Relaxed structures: Fm-3m Ag(111) on P3121 GaPO4(0001)

6 cells of Ag(111) on 2 of GaPO4(0001), with [1-21] along [1-210]; the film is strained by −3.2% and −3.2% in the plane and +2.7% along its normal. The learned potential PET-MAD placed the film on the substrate, for up to three pairs of terminations. DFT then relaxed up to 6 Å on each side of the interface, with the rest of the substrate held and the rest of the film rigid, and the same atoms of each slab alone.

The interface (Ag30Ga12O48P12), relaxed in r2SCAN+rVV10:
102
Lattice="2.4212 4.1936 0 -7.2635 4.1936 0 0 0 46.08" pbc="T T F"
O -1.464 2.099 6.679
O -3.895 6.525 6.933
Ga -5.223 7.281 7.948
O 0.728 1.826 7.962
P -0.837 1.949 7.978
O -1.665 5.71 8.047
P -3.115 5.874 8.138
O -3.901 4.631 8.604
O 1.206 4.619 8.619
O -1.217 2.87 9.164
O -3.678 7.025 9.24
Ga -5.021 4.179 9.949
Ga -0.253 4.249 9.858
O -6.046 5.518 10.632
O -1.23 5.543 10.632
O 0.737 3.635 11.336
O -4.097 3.656 11.43
P -3.514 2.301 11.819
P 1.329 2.301 11.819
O -2.047 2.497 12.212
O -4.468 6.691 12.212
O 0.598 1.702 13.025
O -1.823 5.895 13.025
Ga -1.096 1.898 13.658
Ga -3.517 6.092 13.658
O -4.194 4.527 14.29
O 0.649 4.527 14.29
O -1.139 3.021 15.104
O -3.56 7.215 15.104
P -5.078 4.194 15.496
P -0.236 4.194 15.496
O -5.982 5.366 15.889
O -1.139 5.366 15.889
O -4.194 3.86 16.702
O 0.649 3.86 16.702
Ga -3.517 2.295 17.335
Ga 1.325 2.295 17.335
O -1.823 2.492 17.968
O -4.244 6.685 17.968
O 0.374 1.696 18.781
O -2.047 5.89 18.781
P -1.093 1.893 19.174
P -3.514 6.086 19.174
O -4.077 4.718 19.566
O 0.765 4.718 19.566
O -1.246 2.825 20.379
O -3.667 7.018 20.379
Ga -5.071 4.194 21.012
Ga -0.229 4.194 21.012
O -6.089 5.562 21.645
O -1.246 5.562 21.645
O -4.077 3.67 22.458
O 0.765 3.67 22.458
P -3.547 2.29 22.866
P -5.928 6.495 22.857
O -2.078 2.47 23.298
O -4.469 6.716 23.267
O -1.878 5.869 24.046
O 0.592 1.693 24.055
Ga -1.102 1.759 24.652
Ga -3.55 6.108 24.741
O -4.372 4.567 25.224
O 0.836 4.306 25.279
O -1.154 2.975 26.131
O -3.432 7.087 26.263
P -0.06 4.087 26.515
P -5.051 4.183 26.562
O -0.879 5.375 26.74
O -5.922 5.214 27.212
O -3.872 3.843 27.543
Ga -2.495 2.595 27.685
O 0.688 3.666 27.74
Ag -5.8 5.968 29.405
Ag 1.472 4.593 29.74
Ag -1.009 3.163 29.759
Ag -3.395 4.615 29.833
Ag -3.386 7.372 29.791
Ag -0.966 5.949 29.987
Ag 0.655 3.161 32.073
Ag -6.612 4.599 32.094
Ag -4.224 5.975 32.133
Ag -1.784 4.538 32.228
Ag -1.751 1.741 32.255
Ag -4.224 3.171 32.259
Ag -0.177 1.724 34.597
Ag -2.598 3.122 34.597
Ag -5.019 4.52 34.597
Ag -0.177 4.52 34.597
Ag -2.598 5.918 34.597
Ag -5.019 7.316 34.597
Ag -0.981 3.124 37.004
Ag -3.402 4.522 37.004
Ag 1.44 4.522 37.004
Ag -5.823 5.92 37.004
Ag -0.981 5.92 37.004
Ag -3.402 7.318 37.004
Ag -1.791 1.726 39.438
Ag -4.212 3.124 39.438
Ag 0.63 3.124 39.438
Ag -6.633 4.522 39.438
Ag -1.791 4.522 39.438
Ag -4.212 5.92 39.438

The strained slab of Fm-3m Ag(111) alone (Ag30), relaxed in r2SCAN+rVV10:
30
Lattice="2.4212 4.1936 0 -7.2635 4.1936 0 0 0 23.04" pbc="T T F"
Ag -0.924 3.223 6.709
Ag -3.345 4.621 6.709
Ag 1.497 4.621 6.709
Ag -5.766 6.019 6.709
Ag -0.924 6.019 6.709
Ag -3.345 7.417 6.709
Ag -1.736 1.816 9.115
Ag -4.157 3.214 9.115
Ag 0.685 3.214 9.115
Ag -6.578 4.612 9.115
Ag -1.736 4.611 9.115
Ag -4.157 6.009 9.115
Ag -0.132 1.796 11.52
Ag -2.554 3.194 11.52
Ag -4.975 4.592 11.52
Ag -0.132 4.592 11.52
Ag -2.554 5.99 11.52
Ag -4.975 7.388 11.52
Ag -0.936 3.196 13.927
Ag -3.358 4.594 13.927
Ag 1.485 4.594 13.927
Ag -5.779 5.992 13.927
Ag -0.936 5.992 13.927
Ag -3.358 7.39 13.927
Ag -1.746 1.798 16.361
Ag -4.168 3.196 16.361
Ag 0.675 3.196 16.361
Ag -6.589 4.594 16.361
Ag -1.746 4.594 16.361
Ag -4.168 5.992 16.361
